Relaxed point defects in TbBe2Pt2 (I4/mmm)

Each is one defect in a periodic cell, named by the atoms that it adds and removes. Nearby atoms may have rearranged, and its site needn't be the most stable one. Unless it was free, the lattice is the bulk crystal's, which may come from another functional.

One Tb vacancy (Be24Pt24Tb11), relaxed in r2SCAN:
59
Lattice="0 0 10.2557 -1.9478 -9.7392 -5.1279 3.8957 -27.2698 0" pbc="T T T"
Pt 0.051 -19.492 -3.745
Be 1.937 -27.305 -2.611
Be 0.036 -13.485 -2.602
Be 1.983 -35.05 -2.516
Be 1.939 -31.049 -2.543
Be -0.15 -21.462 -2.526
Be -0.117 -17.521 -2.543
Pt 1.935 -33.062 -1.383
Pt 1.899 -21.475 -1.416
Pt 2.011 -29.154 -1.312
Pt 2.061 -25.435 -1.325
Tb 0.033 -19.514 0
Tb 0.01 -15.573 0
Tb -0.031 -11.656 0
Tb 0.038 -7.753 0
Tb 0.036 -3.929 0
Pt 2.011 -29.154 1.312
Pt 2.061 -25.435 1.325
Pt 1.948 -13.635 1.35
Pt 1.935 -33.062 1.383
Pt 1.899 -21.475 1.416
Pt 1.896 -17.517 1.383
Be 1.983 -35.05 2.516
Be 1.939 -31.049 2.543
Be 1.912 -23.524 2.526
Be -0.15 -21.462 2.526
Be -0.117 -17.521 2.543
Be 0.011 -9.704 2.516
Be 1.937 -27.305 2.611
Be 2.065 -19.488 2.585
Be 2.098 -15.547 2.602
Be 0.036 -13.485 2.602
Be 0.009 -5.96 2.585
Be -0.035 -1.959 2.611
Pt 0.051 -19.492 3.745
Pt 0.049 -15.534 3.712
Pt 0.013 -3.947 3.745
Pt -0.113 -11.574 3.803
Pt -0.063 -7.855 3.816
Pt 0 0 3.785
Tb 1.912 -33.08 5.128
Tb 1.909 -29.256 5.128
Tb 1.978 -25.353 5.128
Tb 1.938 -21.436 5.128
Tb 1.915 -17.495 5.128
Tb 1.948 -13.635 5.128
Pt -0.063 -7.855 6.44
Pt 0.049 -15.534 6.544
Pt -0.113 -11.574 6.453
Pt 0.013 -3.947 6.511
Pt 0 0 6.471
Be -0.035 -1.959 7.644
Be 1.912 -23.524 7.73
Be 2.065 -19.488 7.671
Be 2.098 -15.547 7.654
Be 0.011 -9.704 7.739
Be 0.009 -5.96 7.671
Pt 1.896 -17.517 8.873
Pt 1.948 -13.635 8.906
